Relaxed structures: P63/mmc Hf(0001) on Fm-3m GeTe(111)

7 cells of Hf(0001) on 4 of GeTe(111), with [41-50] along [01-1]; the film is strained by −0.2% and −0.2% in the plane and +0.1% along its normal. The learned potential PET-MAD placed the film on the substrate, for up to three pairs of terminations. DFT then relaxed up to 6 Å on each side of the interface, with the rest of the substrate held and the rest of the film rigid, and the same atoms of each slab alone.

The interface (Ge28Hf35Te28), relaxed in r2SCAN+rVV10:
91
Lattice="4.2036 7.2808 0 -8.4071 0 0 0 0 50.4" pbc="T T F"
Ge -2.088 6.057 7.664
Ge 2.116 6.057 7.664
Te -4.189 4.823 9.035
Te 0.015 4.823 9.035
Te -6.301 1.146 9.054
Te -2.098 1.146 9.054
Ge -4.196 0.042 10.588
Ge 0.008 0.042 10.588
Ge -2.097 3.708 11.106
Ge 2.106 3.708 11.106
Te -4.2 2.41 12.571
Te 0.004 2.41 12.571
Te -2.101 6.015 12.656
Te 2.103 6.015 12.656
Ge -6.305 1.214 14.338
Ge -2.102 1.214 14.338
Ge -4.204 4.854 14.338
Ge 0 4.854 14.338
Te -4.204 0 16.054
Te 0 0 16.054
Te -2.102 3.64 16.054
Te 2.102 3.64 16.054
Ge -4.204 2.427 17.77
Ge 0 2.427 17.77
Ge -2.102 6.067 17.77
Ge 2.102 6.067 17.77
Te -6.305 1.214 19.486
Te -2.102 1.214 19.486
Te -4.204 4.854 19.486
Te 0 4.854 19.486
Ge -4.204 0 21.202
Ge 0 0 21.202
Ge -2.102 3.64 21.202
Ge 2.102 3.64 21.202
Te -4.204 2.427 22.918
Te 0 2.427 22.918
Te -2.102 6.067 22.918
Te 2.102 6.067 22.918
Ge -6.305 1.214 24.635
Ge -2.102 1.214 24.635
Ge -4.204 4.854 24.635
Ge 0 4.854 24.635
Te 0.046 7.25 26.316
Te -0.001 0.007 26.381
Te 2.111 3.667 26.423
Te -1.996 3.624 26.457
Ge 2.021 6.069 27.855
Ge 0.02 2.423 27.995
Ge -2.041 5.937 28.114
Ge -4.301 2.646 28.576
Te -5.568 0.802 30.235
Te -2.087 1.902 30.199
Te 0.636 4.626 30.254
Te -4.445 6.661 30.343
Ge -2.168 4.729 30.43
Ge -4.923 3.989 30.589
Hf -4.162 2.112 32.542
Hf -0.549 6.259 32.52
Hf -1.778 0.1 32.63
Hf -7.223 1.058 32.591
Hf -1.08 3.194 32.614
Hf -3.543 5.196 32.741
Hf 1.812 4.17 32.805
Hf -3.574 0.352 35.054
Hf -0.535 1.438 35.091
Hf -5.936 2.397 35.088
Hf -2.98 3.419 35.081
Hf -0.036 4.568 35.119
Hf 3.047 5.625 35.132
Hf -2.33 6.627 35.086
Hf -1.767 0.03 37.628
Hf -7.171 1.07 37.628
Hf -4.169 2.11 37.628
Hf -1.167 3.151 37.628
Hf 1.836 4.191 37.628
Hf -3.569 5.231 37.628
Hf -0.566 6.271 37.628
Hf -3.565 0.371 40.191
Hf -0.562 1.411 40.191
Hf -5.967 2.451 40.191
Hf -2.964 3.491 40.191
Hf 0.038 4.532 40.191
Hf 3.041 5.572 40.191
Hf -2.364 6.612 40.191
Hf -1.761 0.019 42.614
Hf -7.166 1.059 42.614
Hf -4.163 2.099 42.614
Hf -1.161 3.139 42.614
Hf 1.842 4.179 42.614
Hf -3.563 5.219 42.614
Hf -0.56 6.259 42.614

The strained slab of P63/mmc Hf(0001) alone (Hf35), relaxed in r2SCAN+rVV10:
35
Lattice="4.2036 7.2808 0 -8.4071 0 0 0 0 23.04" pbc="T T F"
Hf -1.698 0.032 6.581
Hf -7.102 1.072 6.582
Hf -4.099 2.111 6.582
Hf -1.097 3.152 6.582
Hf 1.905 4.192 6.582
Hf -3.499 5.232 6.582
Hf -0.496 6.272 6.581
Hf 3.097 5.553 8.95
Hf -3.509 0.352 8.95
Hf -0.507 1.393 8.95
Hf -5.911 2.433 8.95
Hf -2.909 3.473 8.95
Hf 0.094 4.513 8.95
Hf -2.308 6.593 8.95
Hf -1.728 0.011 11.519
Hf -7.132 1.051 11.519
Hf -4.13 2.091 11.519
Hf -1.127 3.132 11.519
Hf 1.875 4.172 11.519
Hf -3.529 5.212 11.519
Hf -0.527 6.252 11.519
Hf -3.526 0.352 14.083
Hf -0.523 1.392 14.083
Hf -5.928 2.432 14.083
Hf -2.925 3.472 14.083
Hf 0.077 4.513 14.083
Hf 3.08 5.553 14.083
Hf -2.325 6.593 14.083
Hf -1.722 0 16.505
Hf -7.127 1.04 16.505
Hf -4.124 2.08 16.505
Hf -1.121 3.12 16.505
Hf 1.881 4.16 16.505
Hf -3.523 5.2 16.505
Hf -0.521 6.24 16.505
